Relaxed point defects in Sb3O4F7 (P21/m)

Each is one defect in a periodic cell, named by the atoms that it adds and removes. Nearby atoms may have rearranged, and its site needn't be the most stable one. Unless it was free, the lattice is the bulk crystal's, which may come from another functional.

O in place of one Sb atom (F84O49Sb35, charge -3), loosely relaxed in r2SCAN+rVV10:
168
Lattice="0 -11.7284 0 -13.4061 0 -0.0001 4.4015 0 -14.6257" pbc="T T T"
O -8.257 -8.81 -14.428
O -1.557 -8.815 -14.356
O -8.264 -4.9 -14.377
O -1.555 -4.904 -14.39
O -8.262 -0.989 -14.394
O -1.549 -0.996 -14.385
Sb -1.077 -2.952 -14.256
Sb -7.791 -10.764 -14.241
Sb -1.082 -10.769 -14.22
Sb -7.787 -6.857 -14.24
Sb -1.083 -6.858 -14.238
Sb -7.785 -2.945 -14.242
F -5.996 -10.772 -13.693
F 0.72 -10.766 -13.698
F -5.989 -6.847 -13.701
F 0.722 -6.845 -13.73
F 0.725 -2.955 -13.736
F -5.986 -2.94 -13.706
F -4.052 -8.814 -13.163
O 2.703 -8.805 -13.156
F -4.039 -4.885 -13.176
O 2.667 -4.907 -13.173
F -4.039 -1.003 -13.189
O 2.685 -0.984 -13.165
F -1.649 -10.792 -12.457
F -1.638 -6.842 -12.47
F -1.644 -2.953 -12.491
O -8.35 -10.717 -12.441
O -8.326 -6.894 -12.435
O -8.318 -2.918 -12.436
F 0.297 -8.799 -11.913
F 0.293 -4.895 -11.897
F 0.292 -1.004 -11.91
Sb 2.085 -8.812 -11.365
Sb 2.086 -4.902 -11.371
Sb 2.083 -0.996 -11.37
O 2.55 -10.767 -11.23
O 2.554 -6.855 -11.236
O 2.556 -2.949 -11.245
O -9.326 -4.899 -10.795
O -9.337 -0.994 -10.776
F -2.365 -8.871 -10.744
O -9.338 -8.811 -10.747
F -2.528 -4.906 -10.676
F -2.528 -1.035 -10.714
Sb -8.847 -10.77 -10.592
Sb -8.848 -6.858 -10.597
Sb -8.841 -2.945 -10.601
F -7.068 -10.873 -10.105
F -7.074 -6.802 -10.088
F -7.058 -2.977 -10.102
F -0.116 -10.766 -9.998
F -4.532 -7.512 -10.024
F -0.162 -6.84 -9.985
F -0.182 -2.945 -10.011
F -4.779 -9.97 -9.636
F 1.628 -8.799 -9.557
F 1.647 -4.891 -9.559
F 1.632 -1.009 -9.561
F -4.867 -4.729 -9.494
F -4.87 -1.099 -9.524
Sb -3.396 -8.777 -9.189
F -9.566 -10.773 -8.881
F -9.569 -6.824 -8.884
Sb -3.121 -4.924 -8.898
F -9.562 -2.952 -8.889
Sb -3.115 -0.957 -8.933
O -2.586 -10.76 -8.844
O -2.634 -2.938 -8.765
O -2.598 -6.85 -8.733
F -7.752 -8.781 -8.284
O -1.165 -8.798 -8.32
O -1.102 -4.895 -8.32
O -1.114 -0.986 -8.328
Sb -0.698 -10.703 -8.195
Sb -0.679 -6.899 -8.164
F -7.824 -4.874 -8.249
Sb -0.665 -2.941 -8.185
F -7.74 -1.04 -8.22
F 1.113 -2.937 -7.66
F 1.069 -10.754 -7.623
F 1.103 -6.854 -7.641
F -5.436 -6.695 -7.563
F -5.402 -2.999 -7.481
F -3.792 -8.831 -7.361
F -3.522 -4.879 -7.075
F -3.629 -0.877 -7.138
F -10.026 -8.638 -6.955
F -10.171 -4.888 -6.966
F -10.022 -1.15 -6.913
O -8.213 -10.753 -6.401
F -1.303 -10.779 -6.404
Sb -8.241 -8.884 -6.429
F -1.23 -6.832 -6.358
Sb -8.384 -4.885 -6.433
F -1.251 -2.941 -6.396
Sb -8.239 -0.896 -6.376
O -7.947 -6.805 -6.325
O -7.949 -2.971 -6.271
O -6.365 -8.724 -5.904
O -6.405 -4.884 -5.839
O -6.38 -1.036 -5.781
F 0.49 -8.818 -5.734
Sb -5.948 -6.86 -5.742
F 0.503 -4.891 -5.733
Sb -5.952 -2.902 -5.67
F 0.503 -0.987 -5.735
F -4.151 -6.835 -5.206
F -10.716 -10.751 -5.055
F -10.711 -6.86 -5.051
F -4.167 -3 -5.102
F -10.693 -2.956 -5.047
O -4.854 -10.308 -4.807
F -8.832 -8.771 -4.607
F -1.96 -8.806 -4.575
F -8.918 -4.912 -4.605
F -1.934 -1.115 -4.559
F -8.867 -0.996 -4.563
F -1.952 -4.892 -4.53
F -3.832 -11.214 -4.395
Sb -0.196 -8.813 -3.997
Sb -0.179 -4.903 -3.994
Sb -0.173 -1.002 -3.994
F -5.91 -10.568 -3.886
F -6.442 -6.766 -3.92
F -6.478 -3.06 -3.862
O 0.281 -10.769 -3.835
O 0.286 -6.859 -3.834
O 0.305 -2.951 -3.831
O -11.594 -4.907 -3.365
O -11.594 -0.994 -3.363
O -11.615 -8.812 -3.349
Sb -11.106 -10.766 -3.243
Sb -11.108 -6.862 -3.238
Sb -11.097 -2.952 -3.237
F -9.325 -10.746 -2.685
F -9.329 -6.862 -2.675
F -9.319 -2.965 -2.67
O -0.815 -8.816 -2.197
O -0.729 -4.894 -2.173
O -0.772 -0.978 -2.186
F -7.378 -8.827 -2.091
F -7.402 -4.932 -2.11
F -7.369 -0.958 -2.119
O -11.723 -10.78 -1.445
F -4.983 -10.763 -1.384
F -5.005 -6.874 -1.407
O -11.732 -6.839 -1.444
F -4.984 -2.952 -1.422
O -11.731 -2.942 -1.446
F -3.077 -8.814 -0.857
F -3.059 -4.91 -0.908
F -9.75 -0.99 -0.87
F -3.068 -0.996 -0.881
F -9.76 -8.809 -0.845
F -9.767 -4.9 -0.848
Sb -1.265 -8.811 -0.365
Sb -1.262 -4.902 -0.369
Sb -7.946 -0.993 -0.358
Sb -1.263 -0.991 -0.368
Sb -7.956 -8.814 -0.331
Sb -7.96 -4.905 -0.349
O -7.482 -10.767 -0.183
O -0.789 -10.764 -0.225
O -7.488 -6.861 -0.183
O -0.787 -6.856 -0.225
O -7.477 -2.948 -0.224
O -0.787 -2.946 -0.219

O in place of one Sb atom (F84O49Sb35, charge -2, atomic moments summing to 0.9 μB), loosely relaxed in r2SCAN+rVV10:
168
Lattice="0 -11.7284 0 -13.4061 0 -0.0001 4.4015 0 -14.6257" pbc="T T T"
O -8.252 -8.808 -14.425
O -1.549 -8.812 -14.373
O -8.26 -4.899 -14.379
O -1.544 -4.901 -14.419
O -8.257 -0.988 -14.394
O -1.546 -0.993 -14.39
Sb -1.07 -6.855 -14.257
Sb -1.07 -2.949 -14.266
Sb -7.782 -10.761 -14.242
Sb -1.078 -10.766 -14.231
Sb -7.783 -6.854 -14.241
Sb -7.782 -2.944 -14.245
F -5.982 -10.758 -13.718
F 0.726 -10.767 -13.723
F -5.982 -6.84 -13.719
F 0.732 -6.85 -13.737
F -5.979 -2.934 -13.728
F 0.731 -2.947 -13.74
F -4.047 -8.798 -13.174
F -4.028 -4.892 -13.192
O 2.691 -4.905 -13.154
F -4.042 -1.001 -13.182
O 2.695 -0.975 -13.152
O 2.718 -8.814 -13.143
F -1.633 -10.784 -12.465
F -1.634 -6.828 -12.493
F -1.637 -2.96 -12.501
O -8.312 -10.732 -12.434
O -8.307 -6.898 -12.431
O -8.295 -2.933 -12.434
F 0.306 -8.799 -11.904
F 0.298 -4.893 -11.892
F 0.3 -1 -11.892
Sb 2.092 -8.807 -11.355
Sb 2.088 -4.897 -11.361
Sb 2.09 -0.99 -11.359
O 2.565 -10.762 -11.213
O 2.564 -6.851 -11.22
O 2.567 -2.944 -11.23
F -2.304 -8.82 -10.778
O -9.324 -4.894 -10.772
O -9.323 -0.989 -10.765
O -9.327 -8.806 -10.735
F -2.525 -4.905 -10.687
F -2.484 -1.035 -10.728
Sb -8.838 -10.764 -10.601
Sb -8.84 -6.849 -10.603
Sb -8.833 -2.941 -10.611
F -7.067 -10.833 -10.076
F -7.072 -6.762 -10.073
F -7.056 -2.945 -10.087
F -0.1 -10.775 -9.985
F -4.575 -7.56 -9.997
F -0.157 -6.839 -9.968
F -0.174 -2.95 -9.982
F -4.66 -10.056 -9.851
F -4.852 -1.137 -9.557
F 1.64 -8.798 -9.545
F 1.651 -4.889 -9.547
F -4.872 -4.732 -9.493
F 1.654 -1.007 -9.545
Sb -3.374 -8.812 -9.25
Sb -3.101 -0.96 -8.962
F -9.519 -10.772 -8.865
F -9.526 -6.831 -8.868
Sb -3.12 -4.931 -8.913
F -9.515 -2.934 -8.875
O -2.566 -10.768 -8.847
O -2.639 -2.939 -8.763
O -2.614 -6.86 -8.742
O -1.178 -8.81 -8.319
O -1.121 -4.901 -8.301
O -1.116 -0.991 -8.307
Sb -0.683 -10.71 -8.186
F -7.701 -8.78 -8.233
Sb -0.699 -6.909 -8.156
F -7.785 -4.856 -8.209
Sb -0.676 -2.947 -8.163
F -7.657 -1.012 -8.171
F 1.085 -10.756 -7.613
F 1.078 -6.855 -7.614
F 1.097 -2.948 -7.621
F -3.895 -8.895 -7.452
F -5.471 -6.709 -7.543
F -5.433 -2.937 -7.467
F -3.662 -0.865 -7.172
F -3.57 -4.878 -7.095
F -10.042 -8.701 -6.959
F -10.178 -4.876 -6.972
F -10.049 -1.073 -6.947
F -1.292 -10.776 -6.395
Sb -8.261 -8.854 -6.416
F -1.271 -6.852 -6.355
Sb -8.402 -4.876 -6.425
F -1.284 -2.943 -6.378
Sb -8.28 -0.901 -6.385
O -8.068 -10.746 -6.329
O -7.945 -6.802 -6.296
O -7.939 -2.944 -6.255
O -6.369 -8.726 -5.841
O -6.415 -4.877 -5.807
F 0.467 -8.814 -5.733
Sb -5.937 -6.838 -5.721
F 0.464 -4.893 -5.736
Sb -5.941 -2.935 -5.656
O -6.374 -1.015 -5.731
F 0.48 -0.989 -5.734
F -4.147 -6.822 -5.186
F -10.703 -10.753 -5.053
F -10.703 -6.857 -5.052
F -4.168 -3.004 -5.077
F -10.688 -2.938 -5.051
O -5.03 -10.439 -4.806
F -1.979 -8.865 -4.551
F -8.822 -8.787 -4.598
F -8.907 -4.89 -4.602
F -8.838 -0.974 -4.568
F -1.978 -4.898 -4.515
F -1.956 -1.034 -4.547
F -3.989 -11.29 -4.421
F -6.083 -10.787 -3.957
Sb -0.207 -8.812 -3.991
Sb -0.2 -4.901 -3.99
Sb -0.186 -0.995 -3.989
F -6.453 -6.788 -3.91
F -6.508 -2.97 -3.861
O 0.279 -10.766 -3.837
O 0.275 -6.857 -3.844
O 0.29 -2.947 -3.847
O -11.619 -8.808 -3.365
O -11.606 -4.902 -3.387
O -11.601 -0.991 -3.376
Sb -11.121 -10.761 -3.24
Sb -11.125 -6.856 -3.239
Sb -11.119 -2.95 -3.24
F -9.332 -10.749 -2.701
F -9.338 -6.857 -2.699
F -9.333 -2.945 -2.695
O -0.802 -8.797 -2.187
O -0.735 -4.888 -2.166
O -0.772 -0.996 -2.18
F -7.37 -8.844 -2.105
F -7.398 -4.909 -2.131
F -7.372 -0.953 -2.115
O -11.734 -10.778 -1.45
O -11.743 -6.831 -1.45
O -11.746 -2.946 -1.454
F -4.995 -10.763 -1.407
F -4.98 -6.878 -1.426
F -4.973 -2.938 -1.432
F -9.749 -8.802 -0.868
F -3.069 -8.824 -0.856
F -9.756 -4.894 -0.869
F -3.059 -4.905 -0.889
F -9.745 -0.985 -0.876
F -3.063 -0.986 -0.878
Sb -1.261 -8.809 -0.355
Sb -7.95 -4.902 -0.363
Sb -1.26 -4.899 -0.356
Sb -1.26 -0.989 -0.357
Sb -7.949 -8.81 -0.34
Sb -7.947 -0.991 -0.349
O -7.479 -10.765 -0.186
O -0.782 -10.763 -0.223
O -7.472 -6.858 -0.22
O -0.786 -6.854 -0.213
O -7.471 -2.944 -0.232
O -0.787 -2.943 -0.206

Sb in place of one F atom (F83O48Sb37, charge +2), loosely relaxed in r2SCAN+rVV10:
168
Lattice="0 -11.7284 0 -13.4061 0 -0.0001 4.4015 0 -14.6257" pbc="T T T"
O -8.269 -4.888 -14.489
O -8.279 -8.802 -14.43
O -1.582 -4.892 -14.417
O -8.279 -0.975 -14.426
Sb -7.783 -10.753 -14.341
O -1.621 -8.799 -14.3
Sb -7.795 -6.839 -14.315
Sb -7.795 -2.938 -14.315
O -1.62 -0.983 -14.3
Sb -1.119 -6.844 -14.24
Sb -1.118 -2.941 -14.241
Sb -1.161 -10.755 -14.142
F -5.964 -10.748 -13.903
F -6.001 -6.833 -13.788
F -6 -2.93 -13.793
F 0.691 -6.852 -13.717
F 0.691 -2.932 -13.718
F 0.638 -10.755 -13.595
F -4.16 -8.784 -13.176
O 2.733 -8.835 -13.16
F -4.094 -4.888 -13.185
O 2.752 -4.892 -13.159
F -4.158 -0.989 -13.176
O 2.73 -0.942 -13.16
O -8.302 -6.803 -12.488
F -1.663 -6.783 -12.465
O -8.295 -2.983 -12.487
F -1.662 -2.997 -12.466
O -8.039 -10.751 -12.429
F -1.741 -10.751 -12.374
F 0.232 -8.735 -11.87
F 0.291 -4.888 -11.893
F 0.232 -1.044 -11.87
Sb 2.037 -8.757 -11.416
Sb 2.086 -4.89 -11.398
Sb 2.037 -1.022 -11.416
O 2.492 -10.754 -11.243
O 2.566 -6.836 -11.214
O 2.568 -2.943 -11.217
Sb -8.957 -10.754 -10.8
O -9.347 -8.811 -10.808
F -2.652 -8.634 -10.813
F -2.648 -1.143 -10.814
O -9.345 -0.969 -10.811
Sb -8.822 -6.843 -10.681
O -9.321 -4.89 -10.726
F -2.587 -4.889 -10.656
Sb -8.821 -2.937 -10.682
F -7.046 -10.752 -10.088
F -7.044 -6.993 -10.137
F -7.044 -2.795 -10.134
F -0.087 -10.754 -10.041
F -0.247 -6.814 -9.98
F -0.246 -2.963 -9.98
F 1.633 -8.786 -9.584
F 1.622 -4.888 -9.579
F 1.635 -0.993 -9.584
F -4.873 -9.148 -9.506
F -4.874 -0.635 -9.51
F -4.948 -4.888 -9.444
O -2.533 -10.753 -9.008
Sb -3.049 -8.805 -9.016
Sb -3.049 -0.973 -9.018
F -9.252 -10.755 -8.946
F -9.378 -6.927 -8.895
Sb -3.176 -4.889 -8.898
F -9.38 -2.851 -8.896
O -2.691 -6.866 -8.722
O -2.69 -2.911 -8.724
O -1.112 -8.795 -8.378
O -1.112 -0.982 -8.378
F -7.676 -4.891 -8.289
O -1.182 -4.888 -8.294
Sb -6.3 -10.755 -8.17
Sb -0.582 -10.753 -8.236
F -7.387 -8.944 -8.152
Sb -0.642 -6.822 -8.153
Sb -0.643 -2.955 -8.153
F -7.393 -0.835 -8.154
F 1.162 -10.754 -7.633
F -5.321 -6.925 -7.563
F 1.13 -6.838 -7.635
F -5.323 -2.852 -7.567
F 1.129 -2.939 -7.634
F -3.694 -9.081 -7.256
F -3.696 -0.696 -7.259
F -3.61 -4.887 -7.075
F -9.834 -8.798 -7.008
F -10.064 -4.89 -7.045
F -9.838 -0.979 -7.007
O -7.766 -10.754 -6.534
F -1.362 -10.753 -6.533
Sb -8.292 -4.89 -6.518
F -1.322 -6.877 -6.415
F -1.325 -2.897 -6.416
O -7.78 -6.857 -6.339
O -7.782 -2.922 -6.342
Sb -8.162 -8.809 -6.228
Sb -8.165 -0.97 -6.229
O -6.261 -4.889 -5.999
O -6.218 -8.77 -5.751
F 0.416 -8.805 -5.812
F 0.402 -4.888 -5.809
O -6.22 -1.007 -5.758
F 0.413 -0.97 -5.813
Sb -5.768 -6.819 -5.729
Sb -5.769 -2.958 -5.732
F -3.986 -6.919 -5.214
F -3.987 -2.857 -5.217
F -10.583 -10.752 -5.1
F -10.613 -6.862 -5.099
F -10.611 -2.916 -5.098
Sb -4.983 -10.752 -4.895
F -8.713 -4.891 -4.699
F -1.972 -8.836 -4.65
F -1.986 -4.885 -4.613
F -1.974 -0.937 -4.644
F -8.745 -8.878 -4.467
F -8.743 -0.9 -4.467
O 0.292 -10.752 -3.965
Sb -0.212 -8.799 -4.036
F -6.34 -6.679 -3.96
Sb -0.222 -4.887 -4.03
F -6.341 -3.093 -3.963
Sb -0.212 -0.975 -4.035
O 0.281 -6.845 -3.94
O 0.282 -2.93 -3.943
F -6.498 -10.756 -3.799
F -3.768 -10.748 -3.456
O -11.612 -8.799 -3.478
O -11.62 -4.888 -3.466
O -11.611 -0.976 -3.481
Sb -11.134 -10.752 -3.305
Sb -11.135 -6.841 -3.296
Sb -11.136 -2.934 -3.296
F -9.348 -6.819 -2.767
F -9.349 -2.963 -2.765
F -9.37 -10.753 -2.699
O -0.833 -8.811 -2.244
O -0.804 -4.884 -2.229
O -0.827 -0.967 -2.242
F -7.372 -8.808 -2.078
F -7.43 -4.894 -2.122
F -7.371 -0.981 -2.078
O -11.877 -10.754 -1.571
O -11.819 -6.884 -1.539
O -11.822 -2.889 -1.54
F -5.018 -6.904 -1.405
F -5.018 -2.888 -1.405
F -5.048 -10.757 -1.299
F -9.779 -8.763 -0.931
F -9.794 -4.889 -0.897
F -3.092 -4.896 -0.87
F -9.778 -1.011 -0.931
F -3.093 -0.953 -0.852
F -3.093 -8.837 -0.849
Sb -1.281 -8.798 -0.402
Sb -7.992 -4.891 -0.353
Sb -1.283 -4.889 -0.397
Sb -1.281 -0.98 -0.401
Sb -8 -8.796 -0.327
Sb -7.999 -0.986 -0.328
O -0.797 -10.753 -0.206
O -7.518 -6.845 -0.196
O -0.809 -6.849 -0.242
O -7.518 -2.938 -0.196
O -0.81 -2.929 -0.238
O -7.543 -10.755 -0.149

Sb in place of one F atom (F83O48Sb37, charge +4), loosely relaxed in r2SCAN+rVV10:
168
Lattice="0 -11.7284 0 -13.4061 0 -0.0001 4.4015 0 -14.6257" pbc="T T T"
O -8.223 -4.887 -14.604
O -1.556 -8.837 -14.504
O -1.558 -0.939 -14.502
O -8.298 -0.98 -14.362
Sb -7.773 -10.752 -14.323
O -8.301 -8.795 -14.349
Sb -7.766 -6.838 -14.345
Sb -1.095 -6.834 -14.263
O -1.606 -4.887 -14.282
Sb -7.767 -2.937 -14.345
Sb -1.095 -2.94 -14.262
F -5.957 -6.875 -13.856
F 0.558 -10.755 -13.85
F -5.98 -10.744 -13.788
F -5.961 -2.892 -13.846
F 0.687 -6.878 -13.684
F 0.686 -2.897 -13.681
F -4.015 -8.895 -13.223
O 2.44 -8.864 -13.187
F -4.139 -4.884 -13.164
O 2.793 -4.882 -13.152
F -4.017 -0.882 -13.221
O 2.448 -0.919 -13.183
F -1.666 -10.751 -12.582
O -8.327 -10.765 -12.508
F -1.633 -7.035 -12.487
O -8.258 -6.696 -12.517
O -8.276 -3.058 -12.52
F -1.634 -2.741 -12.486
F 0.379 -4.89 -11.837
F 0.388 -9.2 -11.658
F 0.39 -0.574 -11.658
Sb 2.19 -4.888 -11.374
Sb 2.335 -8.798 -11.328
Sb 2.334 -0.978 -11.324
O 2.693 -6.853 -11.2
O 2.689 -2.924 -11.191
O 2.751 -10.752 -11.125
Sb -0.882 -10.75 -10.781
O -9.107 -8.784 -10.823
O -9.112 -0.993 -10.809
Sb -8.648 -6.804 -10.668
O -9.236 -4.888 -10.713
F -2.428 -4.898 -10.712
Sb -8.65 -2.972 -10.666
Sb -8.593 -10.753 -10.648
F -2.368 -9.173 -10.514
F -2.369 -0.603 -10.512
F -6.795 -10.751 -10.203
F -6.859 -6.835 -10.189
F -6.858 -2.942 -10.196
F -0.131 -7.027 -9.967
F -0.13 -2.753 -9.968
F 1.764 -8.821 -9.552
F 1.677 -4.892 -9.566
F -4.726 -8.818 -9.452
F -4.813 -4.891 -9.505
F 1.761 -0.952 -9.549
F -4.728 -0.956 -9.448
Sb -3.048 -4.889 -8.961
F -9.218 -10.75 -8.89
F -9.287 -6.887 -8.911
F -9.282 -2.896 -8.906
O -2.538 -6.897 -8.812
O -2.538 -2.881 -8.814
Sb -3.073 -8.804 -8.641
Sb -3.073 -0.972 -8.643
O -2.591 -10.752 -8.445
O -1.029 -4.889 -8.378
F -7.618 -4.891 -8.26
F -7.562 -8.798 -8.243
Sb -0.554 -6.848 -8.151
Sb -0.554 -2.928 -8.151
F -7.562 -0.978 -8.245
F 0.882 -10.751 -8.07
O -1.09 -8.894 -8.139
O -1.09 -0.883 -8.14
F 1.202 -6.935 -7.59
F 1.201 -2.843 -7.59
F -5.34 -6.861 -7.424
F -5.339 -2.921 -7.426
F -5.223 -10.749 -7.284
Sb -0.745 -10.752 -7.201
F -10.068 -8.819 -7.15
F -10.067 -0.958 -7.151
F -10.081 -4.887 -7.129
F -3.445 -4.888 -7.143
F -3.545 -1.079 -6.852
F -3.545 -8.695 -6.85
Sb -8.322 -8.792 -6.523
Sb -8.332 -4.887 -6.52
Sb -8.321 -0.983 -6.524
O -7.851 -10.752 -6.36
F -1.239 -6.857 -6.412
F -1.239 -2.918 -6.412
O -7.858 -6.843 -6.339
O -7.856 -2.932 -6.341
F -2.003 -10.75 -5.854
F 0.143 -9.33 -5.919
F 0.143 -0.445 -5.92
O -6.377 -8.795 -5.78
O -6.368 -4.887 -5.835
F 0.44 -4.888 -5.801
O -6.374 -0.978 -5.782
Sb -5.9 -6.834 -5.624
Sb -5.899 -2.94 -5.626
Sb -5.954 -10.75 -5.54
F -10.8 -10.754 -5.174
F -10.698 -2.963 -5.151
F -10.694 -6.809 -5.15
F -4.148 -6.788 -5.013
F -4.146 -2.99 -5.018
F -4.273 -10.742 -4.755
F -8.91 -8.81 -4.739
F -8.866 -4.885 -4.719
F -2.011 -4.887 -4.677
F -8.909 -0.967 -4.74
F -1.986 -8.591 -4.532
F -1.988 -1.181 -4.536
Sb -0.269 -4.889 -4.056
O 0.265 -6.871 -4.011
O 0.262 -2.905 -4.007
F -6.759 -10.748 -3.864
Sb -0.25 -8.796 -3.934
F -6.556 -6.821 -3.885
F -6.554 -2.947 -3.887
Sb -0.252 -0.98 -3.934
O 0.187 -10.752 -3.814
O -11.652 -8.808 -3.601
O -11.655 -0.968 -3.598
O -11.684 -4.888 -3.416
Sb -11.147 -10.752 -3.334
Sb -11.141 -6.829 -3.338
Sb -11.142 -2.946 -3.338
F -9.355 -10.756 -2.849
F -9.362 -6.836 -2.792
F -9.362 -2.936 -2.796
O -0.864 -4.897 -2.259
F -7.429 -8.728 -2.169
F -7.432 -1.048 -2.168
O -0.731 -8.788 -2.139
F -7.384 -4.886 -2.062
O -0.737 -0.98 -2.14
F -4.909 -10.76 -1.808
O -11.825 -7.014 -1.581
O -11.821 -2.765 -1.581
O -11.765 -10.745 -1.545
F -5.003 -6.789 -1.423
F -5.004 -2.981 -1.423
F -9.796 -8.827 -0.931
F -3.06 -8.819 -0.93
F -9.791 -4.884 -0.913
F -3.061 -0.975 -0.924
F -9.799 -0.948 -0.926
F -3.093 -4.889 -0.812
O -7.487 -10.752 -0.371
Sb -8.002 -8.769 -0.409
Sb -1.272 -4.888 -0.397
Sb -8.004 -1.007 -0.407
Sb -1.281 -8.794 -0.339
Sb -8.006 -4.887 -0.317
Sb -1.28 -0.983 -0.339
O -0.796 -10.752 -0.214
O -7.502 -6.845 -0.173
O -0.802 -6.845 -0.21
O -7.502 -2.929 -0.173
O -0.8 -2.931 -0.219
Sb -5.503 -10.752 -0.066

Sb in place of one O atom (F84O47Sb37, charge +1), loosely relaxed in r2SCAN+rVV10:
168
Lattice="0 -11.7284 0 -13.4061 0 -0.0001 4.4015 0 -14.6257" pbc="T T T"
O -1.396 -0.995 -14.579
O -1.467 -4.917 -14.49
O -8.306 -0.985 -14.47
Sb -0.95 -2.967 -14.415
Sb -7.859 -2.885 -14.357
Sb -1.009 -10.763 -14.252
O -1.561 -8.823 -14.274
Sb -7.813 -6.756 -14.301
Sb -7.683 -10.663 -14.208
Sb -1.051 -6.872 -14.215
O -8.353 -4.795 -14.207
F -5.987 -3.022 -13.867
F -5.997 -6.757 -13.792
F 0.831 -2.929 -13.83
F 0.769 -10.761 -13.675
F 0.735 -6.794 -13.672
F -3.951 -4.705 -13.304
F -3.739 -1.239 -13.326
O 2.5 -4.953 -13.233
F -6.086 -0.542 -13.191
F -4.063 -8.912 -13.115
O 2.97 -8.932 -13.092
O 2.849 -0.678 -13.101
F -1.569 -2.92 -12.661
F -1.611 -10.908 -12.499
O -8.284 -7.016 -12.484
F -1.625 -6.777 -12.451
O -7.826 -2.652 -12.319
F 0.425 -8.791 -11.949
F 0.374 -0.982 -11.914
F 0.228 -4.79 -11.816
Sb -5.807 -1.883 -11.771
Sb 2.048 -4.842 -11.425
O 2.598 -2.886 -11.372
Sb 2.2 -8.768 -11.344
Sb 2.149 -0.854 -11.34
O 2.575 -6.765 -11.243
O 2.68 -10.686 -10.993
O -9.261 -4.803 -10.973
F -6.778 -0.487 -10.85
F -2.552 -8.782 -10.738
Sb -8.819 -6.759 -10.673
F -2.561 -4.799 -10.687
F -2.716 -0.985 -10.683
O -9.322 -8.667 -10.613
Sb -8.91 -2.886 -10.615
O -9.364 -0.988 -10.631
F -7.034 -6.656 -10.142
Sb -8.741 -10.678 -10.01
F -0.185 -10.737 -10.014
F -0.205 -6.745 -9.994
F -7.103 -2.952 -9.98
F -0.203 -2.922 -9.947
F 1.581 -8.68 -9.567
F 1.743 -4.784 -9.577
F 1.586 -1.008 -9.551
F -4.907 -8.866 -9.534
F -4.888 -4.687 -9.492
F -4.889 -1.09 -9.345
Sb -3.135 -8.769 -8.969
F -9.409 -6.604 -8.896
Sb -3.124 -4.846 -8.911
O -2.64 -10.729 -8.813
O -2.67 -6.808 -8.817
F -9.511 -3.034 -8.85
Sb -3.081 -0.951 -8.843
O -2.63 -2.896 -8.725
F -9.758 -10.73 -8.411
O -1.147 -8.76 -8.371
F -7.805 -8.893 -8.278
O -1.146 -4.859 -8.29
O -1.105 -0.942 -8.326
Sb -0.631 -10.702 -8.195
Sb -0.657 -6.814 -8.179
F -7.67 -4.791 -8.182
F -7.808 -0.885 -8.198
Sb -0.632 -2.914 -8.126
F -5.5 -10.8 -7.554
F 1.126 -10.668 -7.631
F -5.427 -6.77 -7.586
F 1.102 -6.802 -7.615
F 1.127 -2.914 -7.564
F -5.437 -2.88 -7.449
F -3.641 -8.781 -7.168
F -3.61 -4.858 -7.103
F -10.144 -8.573 -7.008
F -10.155 -4.887 -6.98
F -10.173 -1.08 -6.958
F -3.562 -0.911 -7.039
F -1.325 -10.681 -6.459
Sb -8.39 -8.759 -6.463
Sb -8.384 -4.866 -6.454
F -1.35 -6.861 -6.442
O -7.867 -6.82 -6.387
F -1.319 -2.847 -6.381
Sb -8.418 -0.955 -6.397
O -7.926 -10.722 -6.29
O -7.912 -2.899 -6.266
O -6.375 -8.772 -5.975
Sb -5.881 -6.816 -5.764
O -6.388 -4.863 -5.819
F 0.277 -4.891 -5.797
O -6.426 -0.946 -5.802
Sb -5.916 -10.717 -5.72
F 0.378 -0.817 -5.732
F 0.491 -8.781 -5.65
Sb -5.926 -2.908 -5.64
F -4.136 -10.706 -5.204
F -4.11 -6.819 -5.22
F -10.635 -2.872 -5.133
F -4.161 -2.866 -5.069
F -10.807 -10.601 -5.048
F -10.726 -6.903 -5.039
F -1.99 -8.797 -4.706
F -8.8 -8.745 -4.645
F -8.842 -4.932 -4.638
F -8.894 -0.888 -4.591
F -2.02 -0.829 -4.504
F -2.048 -4.881 -4.431
F -6.463 -6.913 -3.999
Sb -0.242 -4.825 -3.992
O 0.292 -2.875 -3.996
Sb -0.244 -0.925 -3.962
F -6.464 -10.614 -3.946
Sb -0.295 -8.746 -3.947
F -6.538 -2.933 -3.883
O 0.211 -6.782 -3.816
O 0.21 -10.703 -3.671
O -11.612 -4.834 -3.577
O -11.628 -0.931 -3.429
Sb -11.147 -2.888 -3.331
Sb -11.152 -10.692 -3.206
O -11.731 -8.736 -3.196
Sb -11.189 -6.786 -3.233
F -9.315 -10.646 -2.867
F -9.345 -2.904 -2.833
F -9.403 -6.956 -2.702
O -1.156 -8.643 -2.267
F -7.242 -0.867 -2.32
F -7.279 -5.082 -2.226
O -0.774 -1.222 -2.162
F -7.418 -8.786 -2.056
O -0.63 -4.584 -2.132
F -4.797 -2.964 -1.565
O -11.76 -6.386 -1.476
O -11.696 -3.009 -1.517
O -11.451 -10.897 -1.356
F -4.942 -10.617 -1.421
F -5.007 -6.973 -1.392
F -3.095 -4.953 -1.047
F -9.637 -4.839 -0.998
F -9.572 -1.01 -0.968
F -3.071 -0.863 -0.842
F -9.758 -8.932 -0.717
F -3.126 -8.767 -0.622
Sb -7.852 -4.912 -0.47
O -7.302 -2.962 -0.498
Sb -7.759 -1.012 -0.549
O -0.699 -10.681 -0.385
Sb -1.264 -8.733 -0.368
Sb -1.345 -4.831 -0.395
Sb -1.26 -0.876 -0.353
Sb -7.931 -8.825 -0.276
O -0.834 -6.744 -0.261
O -7.424 -10.794 -0.202
O -12.652 -8.635 -0.113
O -7.477 -6.865 -0.124
O -0.887 -2.887 -0.031
